Relaxed point defects in Bi3SbO8 (P-1)

Each is one defect in a periodic cell, named by the atoms that it adds and removes. Nearby atoms may have rearranged, and its site needn't be the most stable one. Unless it was free, the lattice is the bulk crystal's, which may come from another functional.

Bi in place of one O atom (Bi16O39Sb5, charge +5), loosely relaxed in r2SCAN:
60
Lattice="6.1157 5.1376 -5.3847 8.6145 -4.7006 -0.0651 -1.3319 -8.6821 -5.3172" pbc="T T T"
O 6.724 -3.152 -9.856
Bi 12.547 -7.071 -9.431
O 10.848 -9.465 -8.96
O 8.911 -4.864 -8.883
O 6.149 -5.375 -8.311
Sb 9.274 -8.514 -8.201
Sb 13.977 -3.964 -8.094
Sb 7.34 -3.845 -8.121
O 4.134 -7.092 -7.99
O 12.67 -5.438 -8.012
O 8.813 -2.513 -7.958
O 10.609 -7.017 -7.916
O 7.796 -7.551 -7.261
O 12.472 -2.964 -7.258
O 5.832 -2.903 -7.186
Bi 4.395 -5.28 -6.958
Bi 10.366 -4.469 -7.017
Bi 6.226 -9.791 -6.739
Bi 9.085 -0.806 -6.677
O 8.102 -4.552 -6.397
O 3.37 -9.111 -6.264
O 9.941 -9.065 -6.341
O 6.169 0.073 -6.248
O 8.427 2.59 -6.011
Bi 2.72 -2.797 -5.919
O 5.687 -6.369 -5.66
O 10.362 -2.198 -5.711
O 7.59 -11.059 -5.587
Bi 7.767 -6.492 -5.43
Bi 12.435 -1.918 -5.414
Bi 3.03 -10.992 -5.328
Bi 1.05 -6.367 -5.315
O 9.889 -6.133 -5.336
Bi 5.951 -1.839 -5.32
O 3.119 -6.21 -5.21
O 5.077 -10.919 -5.089
O 7.948 -1.894 -5.12
O 5.894 2.894 -5.105
O 10.001 0.89 -4.599
O 7.211 -8.339 -4.482
O 5.239 -3.629 -4.454
O 3.424 0.891 -4.48
Bi 4.511 -7.538 -4.234
Bi 7.188 1.429 -4.178
Bi 9.257 -3.205 -3.841
O 7.625 -5.312 -3.669
O 5.574 -0.772 -3.56
O 0.835 -5.322 -3.465
O 4.723 -5.848 -2.871
O 9.354 -1.295 -2.866
O 2.646 -1.132 -2.915
Sb 6.071 -4.431 -2.759
Bi 2.591 -3.225 -2.794
Sb 4.024 0.237 -2.704
O 7.374 -2.977 -2.578
O 0.45 -2.82 -2.475
O 2.543 1.331 -1.883
O 4.64 -3.402 -1.803
Bi 0.654 -0.978 -1.286
O 6.809 -5.209 -1.045

Bi in place of one O atom (Bi16O39Sb5, charge -1), loosely relaxed in r2SCAN:
60
Lattice="6.1157 5.1376 -5.3847 8.6145 -4.7006 -0.0651 -1.3319 -8.6821 -5.3172" pbc="T T T"
O 6.598 -3.161 -9.822
Bi 12.484 -7.224 -9.733
O 10.738 -9.476 -8.925
O 8.826 -4.827 -8.931
Sb 9.181 -8.469 -8.206
O 10.415 -6.856 -8.248
O 6.17 -5.375 -8.143
Sb 7.306 -3.81 -8.099
O 12.847 -5.564 -8.012
O 8.754 -2.46 -7.987
Sb 5.544 0.712 -7.901
O 4.078 -6.867 -7.831
O 7.659 -7.597 -7.372
O 12.659 -2.899 -7.234
O 5.93 -2.948 -7.078
Bi 10.294 -4.323 -7.004
Bi 6.18 -9.774 -6.764
Bi 8.919 -0.734 -6.678
Bi 3.092 -2.516 -6.572
Bi 4.631 -5.212 -6.526
O 10.023 -8.71 -6.399
O 8.224 -4.502 -6.381
O 12.613 0.104 -6.253
O 3.3 -9.038 -6.1
O 6.327 0.293 -6.134
O 7.38 -11.415 -5.905
O 10.329 -2.29 -5.687
O 8.31 2.741 -5.696
O 5.858 -6.6 -5.514
O 10.556 -5.895 -5.491
Bi 0.977 -6.242 -5.354
Bi 12.416 -1.891 -5.382
Bi 10.359 2.806 -5.422
Bi 8.025 -6.729 -5.277
O 4.964 -10.962 -5.21
O 3.209 -6.288 -5.152
Bi 5.695 -1.653 -5.171
O 7.783 -1.854 -5.113
O 5.854 3.098 -5.081
O 9.915 0.826 -4.674
O 3.771 0.868 -4.482
O 7.416 -8.749 -4.401
O 5.142 -3.831 -4.411
Bi 4.458 -7.643 -4.195
Bi 7.103 1.569 -4.052
Bi 8.935 -3.232 -3.904
O 7.536 -5.288 -3.493
Bi 2.596 -3.2 -3.432
O 1.19 -5.19 -3.154
O 5.742 -0.632 -3.204
O 9.336 -1.36 -2.84
O 4.693 -6.003 -2.726
Sb 5.934 -4.492 -2.732
O 7.083 -2.871 -2.685
O 2.84 -1.199 -2.701
O 0.623 -2.717 -2.624
Sb 4.115 0.343 -2.597
O 4.314 -3.464 -1.903
O 2.525 1.227 -1.922
Bi 0.987 -0.903 -1.296

Bi in place of one O atom (Bi16O39Sb5, charge -3), loosely relaxed in r2SCAN:
60
Lattice="6.1157 5.1376 -5.3847 8.6145 -4.7006 -0.0651 -1.3319 -8.6821 -5.3172" pbc="T T T"
Bi 12.491 -7.214 -9.873
O 6.541 -3.233 -9.829
O 8.889 -4.702 -9.044
O 10.903 -9.105 -8.605
Sb 9.13 -8.403 -8.165
O 6.269 -5.474 -8.179
Sb 7.356 -3.869 -8.105
O 8.623 -2.364 -8.107
O 4.025 -6.857 -7.991
O 10.217 -6.665 -8.012
O 12.842 -5.605 -7.928
Sb 5.47 0.704 -7.919
O 7.569 -7.639 -7.34
O 12.615 -2.935 -7.255
O 5.936 -3.076 -7.084
Bi 6.164 -9.735 -6.828
Bi 10.55 -4.53 -6.769
Bi 3.049 -2.871 -6.74
Bi 8.875 -0.801 -6.668
Bi 4.738 -5.359 -6.534
O 8.316 -4.587 -6.433
O 9.819 -8.711 -6.251
O 3.364 -9.02 -6.194
O 6.295 0.281 -6.16
O 7.438 -11.327 -5.963
O 10.107 -2.419 -5.765
O 8.334 2.709 -5.742
O 5.873 -6.765 -5.496
Bi 8.042 -6.809 -5.257
Bi 1.046 -6.331 -5.326
O 10.744 -6.251 -5.332
Bi 12.346 -1.855 -5.306
Bi 5.564 -1.654 -5.274
O 7.653 -1.895 -5.171
O 5.926 3.062 -5.15
O 4.987 -10.853 -5.141
O 3.288 -6.34 -5.134
O 10.014 0.862 -4.674
O 3.663 0.663 -4.581
O 7.321 -8.768 -4.417
O 5.093 -3.842 -4.399
Bi 7.091 1.537 -4.178
Bi 4.467 -7.687 -4.035
Bi 8.893 -3.227 -3.987
O 7.479 -5.283 -3.567
Bi 2.559 -3.166 -3.489
O 5.718 -0.661 -3.302
O 1.076 -5.187 -3.205
O 9.326 -1.313 -2.985
Sb 5.946 -4.444 -2.716
O 7.086 -2.827 -2.733
O 0.557 -2.712 -2.672
Sb 4.089 0.303 -2.697
O 4.73 -5.991 -2.633
O 2.83 -1.242 -2.626
O 2.571 1.286 -2.011
O 4.374 -3.422 -1.901
Bi 0.914 -0.95 -1.304
O 6.69 -4.85 -0.915
Bi 4.266 -2.286 -0.093

Bi in place of one O atom (Bi16O39Sb5, charge +2, atomic moments summing to 0.9 μB), loosely relaxed in r2SCAN:
60
Lattice="6.1157 5.1376 -5.3847 8.6145 -4.7006 -0.0651 -1.3319 -8.6821 -5.3172" pbc="T T T"
O 6.788 -3.233 -9.912
Bi 12.577 -7.073 -9.395
O 10.803 -9.455 -8.957
O 8.923 -4.895 -8.85
O 6.207 -5.414 -8.319
Sb 9.203 -8.538 -8.238
Sb 7.357 -3.851 -8.103
O 4.121 -6.949 -7.986
O 8.718 -2.425 -8.047
Sb 5.426 0.764 -8.017
O 10.605 -7.061 -7.869
O 12.751 -5.462 -7.948
O 7.728 -7.585 -7.362
O 5.831 -3.011 -7.256
O 12.531 -2.934 -7.251
Bi 10.456 -4.613 -7.044
Bi 4.574 -5.206 -6.873
Bi 6.22 -9.795 -6.749
Bi 8.903 -0.84 -6.636
O 8.208 -4.543 -6.412
O 9.75 -9.114 -6.348
O 6.366 0.25 -6.329
O 3.371 -9.037 -6.168
O 8.426 2.635 -6.028
Bi 2.684 -2.988 -5.867
O 10.3 -2.217 -5.723
O 7.6 -11.137 -5.604
O 5.726 -6.408 -5.605
Bi 7.862 -6.594 -5.372
O 10.122 -6.053 -5.378
Bi 12.384 -1.905 -5.413
Bi 5.579 -1.679 -5.358
Bi 3.027 -10.954 -5.305
Bi 1.064 -6.431 -5.326
O 3.124 -6.148 -5.185
O 7.688 -1.959 -5.208
O 5.875 2.927 -5.156
O 5.078 -10.904 -5.018
O 10.025 0.901 -4.648
O 3.595 0.87 -4.511
O 7.128 -8.481 -4.425
O 5.204 -3.692 -4.364
Bi 4.493 -7.5 -4.164
Bi 7.126 1.411 -4.193
Bi 9.012 -3.224 -4.003
O 7.602 -5.282 -3.602
O 0.846 -5.337 -3.503
O 5.755 -0.648 -3.385
O 9.27 -1.314 -2.986
O 2.811 -1.148 -2.937
O 4.692 -5.874 -2.75
Sb 6.023 -4.434 -2.758
Bi 2.677 -3.219 -2.752
O 0.484 -2.727 -2.672
Sb 4.122 0.28 -2.671
O 7.353 -2.996 -2.51
O 2.59 1.325 -1.91
O 4.682 -3.306 -1.775
Bi 0.604 -0.968 -1.357
O 6.771 -5.189 -1.016

Bi in place of one O atom (Bi16O39Sb5, charge +4, atomic moments summing to 0.9 μB), loosely relaxed in r2SCAN:
60
Lattice="6.1157 5.1376 -5.3847 8.6145 -4.7006 -0.0651 -1.3319 -8.6821 -5.3172" pbc="T T T"
O 6.775 -3.204 -9.903
Bi 12.576 -7.056 -9.406
O 10.83 -9.451 -8.97
O 8.928 -4.888 -8.851
O 6.181 -5.412 -8.313
Sb 9.254 -8.518 -8.211
Sb 7.343 -3.859 -8.124
Sb 14.017 -3.925 -8.095
O 4.118 -7.018 -7.996
O 12.716 -5.419 -7.998
O 8.793 -2.512 -7.976
O 10.624 -7.031 -7.865
O 7.796 -7.554 -7.253
O 5.822 -2.972 -7.257
O 12.486 -2.951 -7.268
Bi 10.407 -4.539 -7.022
Bi 4.463 -5.232 -6.946
Bi 6.203 -9.803 -6.76
Bi 8.994 -0.845 -6.65
O 9.875 -9.111 -6.357
O 8.133 -4.572 -6.401
O 6.273 0.189 -6.29
O 3.35 -9.064 -6.205
O 8.432 2.616 -6.012
Bi 2.681 -2.895 -5.853
O 10.334 -2.213 -5.706
O 7.595 -11.074 -5.591
O 5.696 -6.372 -5.647
Bi 7.776 -6.496 -5.423
Bi 12.416 -1.912 -5.422
Bi 3.036 -10.969 -5.311
Bi 1.056 -6.401 -5.327
O 9.897 -6.149 -5.322
Bi 5.763 -1.766 -5.346
O 3.121 -6.178 -5.201
O 7.813 -1.957 -5.173
O 5.083 -10.899 -5.052
O 5.889 2.919 -5.126
O 9.997 0.917 -4.593
O 7.221 -8.332 -4.478
O 3.511 0.869 -4.51
O 5.21 -3.685 -4.405
Bi 4.492 -7.519 -4.213
Bi 7.146 1.411 -4.202
Bi 9.152 -3.201 -3.906
O 7.612 -5.311 -3.67
O 0.838 -5.334 -3.486
O 5.681 -0.705 -3.447
O 9.304 -1.279 -2.928
O 2.734 -1.153 -2.941
O 4.699 -5.867 -2.815
Sb 6.045 -4.445 -2.762
Bi 2.645 -3.237 -2.755
Sb 4.068 0.256 -2.693
O 0.481 -2.764 -2.555
O 7.37 -3.004 -2.543
O 2.553 1.326 -1.909
O 4.669 -3.361 -1.776
Bi 0.663 -0.967 -1.308
O 6.798 -5.21 -1.05

Sb in place of one Bi atom (Bi14O40Sb6, charge +2), loosely relaxed in r2SCAN:
60
Lattice="6.1157 5.1376 -5.3847 8.6145 -4.7006 -0.0651 -1.3319 -8.6821 -5.3172" pbc="T T T"
O 6.858 -3.262 -9.853
Sb 12.131 -6.963 -9.335
O 11.382 -8.887 -9.092
O 8.956 -4.809 -8.936
O 12.724 -5.469 -8.217
O 6.107 -5.34 -8.139
Sb 9.364 -8.414 -8.029
O 3.934 -6.882 -7.954
Sb 7.425 -3.872 -8.041
O 10.658 -6.866 -7.927
O 8.743 -2.395 -7.893
O 12.529 -3.032 -7.264
O 7.829 -7.545 -7.178
O 5.862 -2.92 -7.217
Bi 6.259 -9.871 -6.671
Bi 4.309 -5.139 -6.669
Bi 9.008 -0.559 -6.744
Bi 10.927 -5.115 -6.566
O 1.56 -4.594 -6.396
O 6.167 0.04 -6.385
O 3.453 -9.154 -6.305
O 8.142 -4.58 -6.309
O 8.278 2.638 -5.677
O 5.607 -6.525 -5.597
O 3.662 -1.792 -5.538
Bi 12.457 -1.825 -5.508
O 10.383 -1.746 -5.504
O 7.379 -11.466 -5.386
Bi 7.674 -6.453 -5.367
Bi 5.751 -1.8 -5.396
Bi 1.019 -6.494 -5.327
O 4.956 -11.055 -5.153
O 9.769 -6.467 -5.203
O 7.833 -1.729 -5.151
O 5.878 2.789 -5.222
O 3.089 -6.383 -5.132
O 7.271 -8.419 -4.519
O 5.322 -3.685 -4.47
O 10.071 0.896 -4.468
O 3.323 1.019 -4.442
Bi 4.392 -7.682 -4.013
Bi 9.13 -3.056 -4.038
Bi 2.506 -3.026 -3.976
Bi 7.146 1.536 -3.983
O 0.857 -5.31 -3.605
O 7.558 -5.329 -3.587
O 5.599 -0.641 -3.599
O 4.709 -5.887 -2.799
O 9.451 -1.304 -2.756
O 2.746 -1.225 -2.793
Sb -0.65 -4.362 -2.703
Sb 5.998 -4.396 -2.736
Sb 4.047 0.256 -2.711
O 0.629 -2.872 -2.617
O 7.313 -2.91 -2.614
O 2.45 1.17 -1.853
O 4.465 -3.462 -1.836
Bi 0.872 -1.082 -1.372
O 6.779 -5.111 -1.044
Bi 4.19 -2.312 -0.067

Sb in place of one Bi atom (Bi14O40Sb6, charge -2), relaxed in r2SCAN:
60
Lattice="6.1157 5.1376 -5.3847 8.6145 -4.7006 -0.0651 -1.3319 -8.6821 -5.3172" pbc="T T T"
O 6.722 -3.347 -9.842
Sb 12.443 -6.962 -9.431
O 10.861 -9.542 -8.894
O 8.963 -4.826 -8.915
O 12.777 -5.347 -8.249
O 10.685 -6.907 -8.065
O 6.139 -5.423 -8.113
Sb 7.398 -3.895 -8.102
Sb 9.429 -8.451 -8.035
O 8.708 -2.385 -8.02
O 3.994 -7.009 -7.917
O 12.542 -2.939 -7.264
O 7.87 -7.541 -7.191
O 5.924 -2.899 -7.186
Bi 4.241 -5.162 -6.759
Bi 8.955 -0.612 -6.797
Bi 6.239 -9.798 -6.705
Bi 10.969 -5.179 -6.739
O 8.14 -4.545 -6.352
O 3.328 -9.147 -6.27
O 10.227 -8.986 -6.337
O 6.064 0.122 -6.209
O 5.652 -6.457 -5.606
O 3.654 -1.862 -5.62
O 10.305 -1.916 -5.641
O 8.329 2.634 -5.645
O 7.379 -11.136 -5.525
Bi 7.702 -6.415 -5.403
Bi 12.39 -1.852 -5.434
Bi 5.732 -1.822 -5.374
Bi 10.394 2.767 -5.404
Bi 1.027 -6.387 -5.344
O 9.78 -6.325 -5.164
O 5.014 -10.995 -5.137
O 3.244 -6.286 -5.147
O 7.815 -1.75 -5.145
O 5.852 2.857 -5.141
O 3.414 0.886 -4.552
O 7.356 -8.33 -4.477
O 10.027 0.864 -4.469
O 5.293 -3.695 -4.442
Bi 4.439 -7.638 -4.076
Bi 2.392 -3.076 -4.048
Bi 9.18 -3.058 -3.987
Bi 7.13 1.51 -4.033
O 7.545 -5.284 -3.602
O 5.563 -0.753 -3.544
O 0.945 -5.216 -3.341
O 4.715 -5.897 -2.796
O 2.761 -1.324 -2.789
O 9.428 -1.28 -2.751
Sb 6.003 -4.399 -2.708
Sb 3.997 0.201 -2.742
Sb -0.613 -4.296 -2.623
O 7.3 -2.904 -2.602
O 0.615 -2.766 -2.547
O 2.435 1.119 -2.023
O 4.47 -3.494 -1.821
Bi 0.985 -1.016 -1.253
O 6.702 -5.118 -0.982

Sb in place of one Bi atom (Bi14O40Sb6, charge +1, atomic moments summing to 0.8 μB), loosely relaxed in r2SCAN:
60
Lattice="6.1157 5.1376 -5.3847 8.6145 -4.7006 -0.0651 -1.3319 -8.6821 -5.3172" pbc="T T T"
O 6.747 -3.178 -9.82
Sb 12.359 -6.912 -9.412
O 10.963 -9.403 -8.943
O 8.957 -4.811 -8.923
O 12.753 -5.386 -8.239
O 6.12 -5.345 -8.152
Sb 9.397 -8.499 -8.073
Sb 7.416 -3.859 -8.058
O 10.762 -6.993 -8.012
O 8.723 -2.38 -7.962
O 4.007 -6.959 -7.926
O 7.871 -7.551 -7.203
O 12.528 -3.012 -7.231
O 5.871 -2.923 -7.19
Bi 6.262 -9.805 -6.763
Bi 8.993 -0.591 -6.758
Bi 4.293 -5.154 -6.733
Bi 10.946 -5.178 -6.671
O 3.418 -9.15 -6.271
O 10.067 -9.211 -6.332
O 8.136 -4.558 -6.317
O 6.142 0.068 -6.324
O 5.612 -6.482 -5.608
O 10.318 -1.887 -5.623
O 3.661 -1.82 -5.571
O 8.318 2.722 -5.633
O 7.498 -11.179 -5.508
Bi 7.686 -6.443 -5.393
Bi 12.395 -1.855 -5.434
Bi 5.742 -1.81 -5.375
Bi 1.038 -6.414 -5.324
O 5.043 -10.998 -5.151
O 9.776 -6.429 -5.206
O 7.819 -1.762 -5.164
O 5.851 2.841 -5.178
O 3.112 -6.348 -5.138
O 7.271 -8.342 -4.474
O 10.038 0.897 -4.485
O 5.306 -3.686 -4.444
O 3.334 0.947 -4.447
Bi 9.128 -3.096 -4.062
Bi 4.426 -7.661 -4.036
Bi 2.49 -3.018 -3.987
Bi 7.164 1.546 -4.041
O 7.548 -5.33 -3.587
O 5.591 -0.699 -3.56
O 0.875 -5.294 -3.533
O 4.707 -5.883 -2.803
O 9.415 -1.309 -2.819
O 2.733 -1.225 -2.787
Sb 6.006 -4.401 -2.712
Sb -0.637 -4.319 -2.666
Sb 4.042 0.242 -2.698
O 7.321 -2.925 -2.603
O 0.651 -2.846 -2.569
O 4.474 -3.457 -1.83
O 2.496 1.198 -1.833
Bi 0.886 -1.061 -1.329
O 6.727 -5.114 -0.978
Bi 4.26 -2.342 -0.041

Sb in place of one O atom (Bi15O39Sb6, charge +1), loosely relaxed in r2SCAN:
60
Lattice="6.1157 5.1376 -5.3847 8.6145 -4.7006 -0.0651 -1.3319 -8.6821 -5.3172" pbc="T T T"
Bi 12.487 -7.272 -9.851
O 6.695 -3.089 -9.847
O 10.775 -9.472 -8.909
O 8.881 -4.828 -8.92
Sb 9.158 -8.56 -8.188
O 6.168 -5.347 -8.232
O 10.372 -6.953 -8.122
Sb 7.348 -3.813 -8.101
O 12.678 -5.625 -7.955
Sb 5.439 0.69 -7.977
O 4.104 -6.895 -7.856
O 8.784 -2.47 -7.943
O 7.633 -7.639 -7.383
O 12.598 -2.949 -7.185
O 5.927 -2.997 -7.108
Bi 10.29 -4.329 -6.955
Bi 6.147 -9.709 -6.807
Sb 3.162 -2.414 -6.713
Bi 4.62 -5.172 -6.598
Bi 8.953 -0.731 -6.64
O 8.215 -4.553 -6.365
O 9.848 -9.046 -6.341
O 6.371 0.206 -6.325
O 12.666 0.082 -6.241
O 3.334 -9.055 -6.114
O 7.557 -11.145 -5.73
O 10.312 -2.233 -5.668
O 8.321 2.732 -5.705
O 5.82 -6.549 -5.527
O 10.705 -6.085 -5.517
Bi 1.045 -6.323 -5.375
Bi 10.377 2.79 -5.421
Bi 7.972 -6.738 -5.275
Bi 12.405 -1.911 -5.35
O 5 -10.965 -5.193
Bi 5.672 -1.66 -5.248
O 3.126 -6.245 -5.125
O 7.757 -1.878 -5.132
O 5.857 3.005 -5.139
O 9.943 0.801 -4.667
O 5.158 -3.77 -4.381
O 3.661 0.859 -4.442
O 7.096 -8.627 -4.332
Bi 4.499 -7.623 -4.174
Bi 7.166 1.552 -4.064
Bi 8.91 -3.251 -3.932
O 0.893 -5.353 -3.491
O 7.528 -5.335 -3.486
Bi 2.72 -3.139 -3.546
O 5.737 -0.681 -3.249
O 9.259 -1.381 -2.91
O 4.696 -5.978 -2.727
Sb 5.95 -4.482 -2.714
O 0.643 -2.835 -2.715
O 2.822 -1.183 -2.734
Sb 4.14 0.323 -2.596
O 7.194 -2.947 -2.549
O 4.359 -3.438 -1.897
O 2.547 1.279 -1.875
Bi 0.888 -1.076 -1.403

Sb in place of one O atom (Bi15O39Sb6, charge +3), loosely relaxed in r2SCAN:
60
Lattice="6.1157 5.1376 -5.3847 8.6145 -4.7006 -0.0651 -1.3319 -8.6821 -5.3172" pbc="T T T"
O 6.812 -3.289 -9.917
Bi 12.588 -7.055 -9.387
O 10.784 -9.444 -8.979
O 9.033 -4.844 -8.795
O 6.245 -5.466 -8.292
Sb 9.196 -8.533 -8.239
O 4.048 -6.906 -8.075
Sb 7.396 -3.898 -8.089
O 8.686 -2.409 -8.051
O 12.743 -5.369 -8.006
O 10.652 -7.12 -7.775
O 5.845 -3.047 -7.281
O 12.513 -2.944 -7.269
O 7.777 -7.582 -7.236
Bi 4.535 -5.171 -6.922
Bi 10.738 -4.51 -6.856
Bi 6.188 -9.81 -6.756
Bi 8.849 -0.839 -6.63
O 9.796 -9.176 -6.388
O 8.201 -4.576 -6.35
O 6.341 0.234 -6.331
O 3.373 -9.013 -6.183
O 8.453 2.655 -6.018
Sb 2.471 -3.051 -5.876
O 10.305 -2.237 -5.765
O 7.61 -11.11 -5.584
O 5.689 -6.399 -5.635
Bi 7.773 -6.491 -5.42
Bi 12.396 -1.861 -5.427
Bi 5.526 -1.734 -5.384
Bi 3.03 -10.909 -5.27
Bi 1.07 -6.482 -5.313
O 9.919 -6.315 -5.294
O 3.122 -6.166 -5.208
O 7.657 -1.989 -5.219
O 5.879 2.938 -5.17
O 5.087 -10.903 -5.017
O 3.527 0.849 -4.591
O 9.99 0.965 -4.588
O 7.26 -8.331 -4.47
O 5.185 -3.687 -4.32
Bi 4.447 -7.496 -4.15
Bi 7.09 1.392 -4.244
Bi 8.995 -3.207 -4.001
O 7.588 -5.323 -3.653
O 0.869 -5.332 -3.52
O 5.722 -0.648 -3.417
O 9.231 -1.27 -3.012
O 2.795 -1.143 -2.96
Bi 2.779 -3.234 -2.817
O 4.67 -5.865 -2.743
Sb 6.02 -4.445 -2.739
Sb -0.628 -4.321 -2.652
Sb 4.109 0.281 -2.698
O 0.558 -2.734 -2.615
O 7.368 -3.02 -2.509
O 2.566 1.305 -1.923
O 4.71 -3.285 -1.734
Bi 0.751 -0.976 -1.338
O 6.775 -5.176 -1.023

Sb in place of one O atom (Bi15O39Sb6, charge +5), loosely relaxed in r2SCAN:
60
Lattice="6.1157 5.1376 -5.3847 8.6145 -4.7006 -0.0651 -1.3319 -8.6821 -5.3172" pbc="T T T"
O 6.775 -3.19 -9.852
Bi 12.548 -7.07 -9.414
O 10.834 -9.453 -8.944
O 8.98 -4.866 -8.865
O 6.189 -5.39 -8.293
Sb 9.237 -8.522 -8.225
Sb 7.402 -3.872 -8.099
Sb 13.995 -3.944 -8.109
O 4.113 -7.054 -8.008
O 12.637 -5.387 -8.039
O 8.832 -2.505 -7.959
O 10.615 -7.05 -7.849
O 7.781 -7.562 -7.266
O 12.468 -2.955 -7.254
O 5.863 -2.919 -7.214
Bi 10.566 -4.423 -6.957
Bi 4.422 -5.24 -6.944
Bi 6.222 -9.803 -6.73
Bi 9.054 -0.794 -6.681
O 8.158 -4.565 -6.364
O 3.383 -9.091 -6.27
O 9.912 -9.069 -6.346
O 6.131 0.065 -6.263
Sb 2.554 -2.868 -5.96
O 8.429 2.601 -6.012
O 5.684 -6.371 -5.662
O 10.359 -2.173 -5.716
O 7.596 -11.071 -5.569
Bi 7.763 -6.484 -5.437
Bi 12.433 -1.879 -5.403
Bi 3.024 -10.972 -5.33
Bi 1.056 -6.402 -5.302
O 9.908 -6.283 -5.284
Bi 5.877 -1.851 -5.347
O 3.119 -6.19 -5.213
O 5.075 -10.95 -5.095
O 7.891 -1.901 -5.148
O 5.892 2.916 -5.096
O 10.003 0.897 -4.615
O 7.217 -8.328 -4.483
O 5.254 -3.657 -4.452
O 3.425 0.894 -4.518
Bi 4.493 -7.532 -4.238
Bi 7.169 1.435 -4.175
Bi 9.181 -3.207 -3.889
O 7.621 -5.322 -3.659
O 5.553 -0.767 -3.573
O 0.838 -5.325 -3.471
O 4.711 -5.845 -2.864
Bi 2.625 -3.2 -2.853
O 9.329 -1.306 -2.883
O 2.636 -1.103 -2.887
Sb 6.064 -4.437 -2.752
Sb 4.025 0.26 -2.713
O 7.369 -2.983 -2.569
O 0.472 -2.822 -2.461
O 2.54 1.338 -1.886
O 4.637 -3.376 -1.813
Bi 0.704 -0.973 -1.28
O 6.794 -5.191 -1.03

Sb in place of one O atom (Bi15O39Sb6, charge +7), loosely relaxed in r2SCAN:
60
Lattice="6.1157 5.1376 -5.3847 8.6145 -4.7006 -0.0651 -1.3319 -8.6821 -5.3172" pbc="T T T"
Sb 5.918 -4.415 -9.954
O 7.217 -3.047 -9.534
Bi 12.296 -7.085 -9.212
O 10.962 -9.247 -8.957
O 6.322 -5.099 -8.187
Sb 9.355 -8.405 -8.102
O 12.72 -5.329 -8.075
Sb 5.529 0.734 -7.961
O 4.163 -7.014 -7.858
O 10.536 -6.818 -7.912
O 9.048 -2.573 -7.9
Sb 7.456 -3.5 -7.409
O 7.76 -7.588 -7.254
O 12.638 -2.955 -7.16
O 5.686 -2.791 -7.184
Bi 9.128 -0.573 -6.929
Bi 6.361 -9.917 -6.645
Bi 4.282 -5.195 -6.638
Bi 11.051 -5.041 -6.531
O 8.411 -4.81 -6.396
O 10.029 -9.07 -6.306
O 3.461 -9.146 -6.197
O 6.166 0.101 -6.105
O 5.714 -6.438 -5.607
O 7.728 -2.258 -5.626
O 3.617 -1.89 -5.569
O 10.333 -1.775 -5.587
O 8.363 3.016 -5.57
O 7.631 -11.323 -5.546
Bi 7.777 -6.612 -5.423
Bi 1.069 -6.264 -5.35
Bi 12.398 -1.759 -5.439
Bi 5.66 -1.804 -5.294
O 5.025 -10.972 -5.074
O 3.148 -6.289 -5.095
O 5.916 2.885 -4.977
O 9.758 -6.298 -4.716
O 5.291 -3.725 -4.48
O 9.957 0.997 -4.544
O 7.339 -8.425 -4.414
O 3.429 1.029 -4.394
Bi 4.609 -7.689 -4.136
Bi 2.64 -3.173 -4.058
Bi 9.219 -2.974 -4.107
Bi 7.076 1.129 -4.05
O 7.523 -5.44 -3.634
O 5.705 -0.649 -3.509
O 0.903 -5.475 -3.391
O 9.365 -1.198 -2.956
O 4.794 -5.932 -2.846
Sb 6.06 -4.423 -2.755
O 2.955 -1.308 -2.83
O 7.324 -2.916 -2.697
Sb 4.08 0.293 -2.628
Bi 9.415 -5.714 -2.424
O 0.85 -3.088 -2.408
O 4.417 -3.55 -1.958
O 2.538 1.182 -1.763
O 6.767 -5.064 -0.99
Bi 4.334 -2.419 -0.254

Sb in place of one O atom (Bi15O39Sb6, charge -1), loosely relaxed in r2SCAN:
60
Lattice="6.1157 5.1376 -5.3847 8.6145 -4.7006 -0.0651 -1.3319 -8.6821 -5.3172" pbc="T T T"
O 6.653 -3.174 -9.833
Bi 12.564 -7.149 -9.584
O 10.722 -9.492 -8.878
O 8.872 -4.843 -8.917
Sb 9.142 -8.494 -8.225
O 10.436 -6.889 -8.178
O 6.204 -5.39 -8.166
Sb 7.347 -3.83 -8.102
O 12.837 -5.541 -7.968
O 8.773 -2.458 -8.004
Sb 5.534 0.74 -7.914
O 4.08 -6.88 -7.85
O 7.643 -7.612 -7.38
O 12.651 -2.875 -7.227
O 5.939 -2.964 -7.13
Bi 10.364 -4.283 -7.012
Bi 6.165 -9.794 -6.741
Bi 8.885 -0.751 -6.676
Bi 4.636 -5.168 -6.578
Sb 2.853 -2.595 -6.504
O 9.973 -8.658 -6.362
O 8.268 -4.487 -6.379
O 12.621 0.09 -6.253
O 6.321 0.312 -6.151
O 3.333 -9.053 -6.129
O 7.4 -11.338 -5.789
O 10.321 -2.263 -5.694
O 8.33 2.738 -5.71
O 5.869 -6.549 -5.536
O 10.579 -5.92 -5.532
Bi 1.017 -6.292 -5.362
Bi 12.418 -1.862 -5.371
Bi 8.013 -6.72 -5.281
Bi 5.602 -1.649 -5.276
O 4.978 -10.982 -5.157
O 3.246 -6.251 -5.165
O 7.723 -1.859 -5.133
O 5.863 3.087 -5.081
O 9.928 0.825 -4.68
O 3.735 0.882 -4.505
O 7.337 -8.687 -4.382
O 5.157 -3.796 -4.392
Bi 4.501 -7.602 -4.214
Bi 7.096 1.545 -4.067
Bi 8.887 -3.242 -3.954
O 7.534 -5.29 -3.509
Bi 2.657 -3.245 -3.401
O 5.717 -0.665 -3.269
O 1.131 -5.224 -3.187
O 9.327 -1.39 -2.83
O 4.681 -5.981 -2.74
Sb 5.943 -4.492 -2.72
O 2.842 -1.222 -2.743
O 7.127 -2.907 -2.618
O 0.639 -2.725 -2.647
Sb 4.122 0.319 -2.63
O 4.344 -3.462 -1.882
O 2.526 1.169 -1.929
Bi 0.989 -0.917 -1.311
Bi 4.264 -2.324 -0.036
